Relaxed structures: P4/mmm MnPt(001) on Aem2 Bi2TeO5(100)

3 cells of MnPt(001) on 1 of Bi2TeO5(100), with [010] along [001]; the film is strained by −2.8% and −3.0% in the plane and +3.2% along its normal. The learned potential PET-MAD placed the film on the substrate, for up to three pairs of terminations. DFT then relaxed up to 6 Å on each side of the interface, with the rest of the substrate held and the rest of the film rigid, and the same atoms of each slab alone.

The strained slab of P4/mmm MnPt(001) alone (24 Mn and 24 Pt atoms), relaxed in r2SCAN+rVV10:
48
Lattice="5.4944 0 0 2.7472 8.2197 0 0 0 26.88" pbc="T T F"
Mn 2.529 1.518 6.878
Mn 5.276 1.518 6.878
Mn 2.529 4.258 6.878
Mn 5.276 4.258 6.878
Mn 2.529 6.997 6.878
Mn 5.276 6.997 6.878
Pt 1.155 0.148 8.723
Pt 3.902 0.148 8.723
Pt 1.155 2.888 8.723
Pt 3.902 2.888 8.723
Pt 3.902 5.628 8.723
Pt 6.649 5.628 8.723
Mn 2.529 1.518 10.628
Mn 5.276 1.518 10.628
Mn 2.529 4.258 10.628
Mn 5.276 4.258 10.628
Mn 2.529 6.997 10.628
Mn 5.276 6.997 10.628
Pt 1.155 0.148 12.499
Pt 3.902 0.148 12.499
Pt 1.155 2.888 12.499
Pt 3.902 2.888 12.499
Pt 3.902 5.628 12.499
Pt 6.649 5.628 12.499
Mn 2.529 1.518 14.381
Mn 5.276 1.518 14.381
Mn 2.529 4.258 14.381
Mn 5.276 4.258 14.381
Mn 2.529 6.997 14.381
Mn 5.276 6.997 14.381
Pt 1.155 0.148 16.264
Pt 3.902 0.148 16.264
Pt 1.155 2.888 16.264
Pt 3.902 2.888 16.264
Pt 3.902 5.628 16.264
Pt 6.649 5.628 16.264
Mn 2.529 1.518 18.147
Mn 5.276 1.518 18.147
Mn 2.529 4.258 18.147
Mn 5.276 4.258 18.147
Mn 2.529 6.997 18.147
Mn 5.276 6.997 18.147
Pt 1.155 0.148 20.029
Pt 3.902 0.148 20.029
Pt 1.155 2.888 20.029
Pt 3.902 2.888 20.029
Pt 3.902 5.628 20.029
Pt 6.649 5.628 20.029
